Relaxed structures: Be2PN3

Hydrostatic pressure was applied to Be2PN3. The atoms and the lattice relaxed at each pressure.

Be2PN3 (Cmc21), relaxed in AM05 (VASP):
{"group": "Cmc2_1", "cell": {"a": 8.427, "b": 4.872, "c": 4.562}, "sites": [["Be", "8b", 0.1709, 0.162, 0.5003], ["N", "4a", 0, 0.3503, 0.6436], ["N", "8b", 0.1604, 0.1729, 0.1208], ["P", "4a", 0, 0.3234, 0.0157]]}

Be2PN3 (Cmc21), at 2.5 GPa, relaxed in r2SCAN (our DFT code):
{"group": "Cmc2_1", "cell": {"a": 8.397, "b": 4.855, "c": 4.549}, "sites": [["Be", "8b", 0.1713, 0.1616, 0.5001], ["N", "4a", 0, 0.3504, 0.644], ["N", "8b", 0.1602, 0.173, 0.1208], ["P", "4a", 0, 0.3233, 0.0158]]}

Be2PN3 (Cmc21), at 2.5 GPa, relaxed in PBEsol (our DFT code):
{"group": "Cmc2_1", "cell": {"a": 8.39, "b": 4.851, "c": 4.548}, "sites": [["Be", "8b", 0.1709, 0.1622, 0.5004], ["N", "4a", 0, 0.3491, 0.6424], ["N", "8b", 0.1609, 0.1722, 0.1214], ["P", "4a", 0, 0.3228, 0.0155]]}

Be2PN3 (Cmc21), at 2.5 GPa, relaxed in AM05 (VASP):
{"group": "Cmc2_1", "cell": {"a": 8.396, "b": 4.853, "c": 4.547}, "sites": [["Be", "8b", 0.1709, 0.1622, 0.5005], ["N", "4a", 0, 0.3498, 0.643], ["N", "8b", 0.1607, 0.1726, 0.1211], ["P", "4a", 0, 0.3231, 0.0155]]}

Be2PN3 (Cmc21), at 5 GPa, relaxed in r2SCAN (our DFT code):
{"group": "Cmc2_1", "cell": {"a": 8.368, "b": 4.838, "c": 4.535}, "sites": [["Be", "8b", 0.1713, 0.1617, 0.5002], ["N", "4a", 0, 0.35, 0.6434], ["N", "8b", 0.1605, 0.1727, 0.1211], ["P", "4a", 0, 0.3231, 0.0156]]}

Be2PN3 (Cmc21), at 5 GPa, relaxed in PBEsol (our DFT code):
{"group": "Cmc2_1", "cell": {"a": 8.36, "b": 4.834, "c": 4.533}, "sites": [["Be", "8b", 0.1709, 0.1624, 0.5005], ["N", "4a", 0, 0.3486, 0.6418], ["N", "8b", 0.1612, 0.1719, 0.1217], ["P", "4a", 0, 0.3226, 0.0153]]}

Be2PN3 (Cmc21), at 5 GPa, relaxed in AM05 (VASP):
{"group": "Cmc2_1", "cell": {"a": 8.365, "b": 4.836, "c": 4.532}, "sites": [["Be", "8b", 0.1708, 0.1623, 0.5006], ["N", "4a", 0, 0.3494, 0.6424], ["N", "8b", 0.1609, 0.1722, 0.1214], ["P", "4a", 0, 0.3229, 0.0153]]}

Be2PN3 (Cmc21), at 10 GPa, relaxed in r2SCAN (our DFT code):
{"group": "Cmc2_1", "cell": {"a": 8.313, "b": 4.806, "c": 4.507}, "sites": [["Be", "8b", 0.1712, 0.1621, 0.5004], ["N", "4a", 0, 0.3492, 0.6424], ["N", "8b", 0.1609, 0.1721, 0.1216], ["P", "4a", 0, 0.3227, 0.0152]]}

Be2PN3 (Cmc21), at 10 GPa, relaxed in PBEsol (our DFT code):
{"group": "Cmc2_1", "cell": {"a": 8.304, "b": 4.801, "c": 4.506}, "sites": [["Be", "8b", 0.1708, 0.1627, 0.5007], ["N", "4a", 0, 0.3478, 0.6408], ["N", "8b", 0.1617, 0.1712, 0.1222], ["P", "4a", 0, 0.3221, 0.015]]}

Be2PN3 (Cmc21), at 10 GPa, relaxed in AM05 (VASP):
{"group": "Cmc2_1", "cell": {"a": 8.309, "b": 4.803, "c": 4.504}, "sites": [["Be", "8b", 0.1707, 0.1627, 0.5007], ["N", "4a", 0, 0.3485, 0.6414], ["N", "8b", 0.1614, 0.1716, 0.1219], ["P", "4a", 0, 0.3224, 0.0149]]}

Be2PN3 (Cmc21), at 10 GPa, relaxed in r2SCAN+D4 (our DFT code):
{"group": "Cmc2_1", "cell": {"a": 8.284, "b": 4.789, "c": 4.493}, "sites": [["Be", "8b", 0.1711, 0.1623, 0.5005], ["N", "4a", 0, 0.3486, 0.6418], ["N", "8b", 0.1612, 0.1717, 0.1219], ["P", "4a", 0, 0.3224, 0.0151]]}
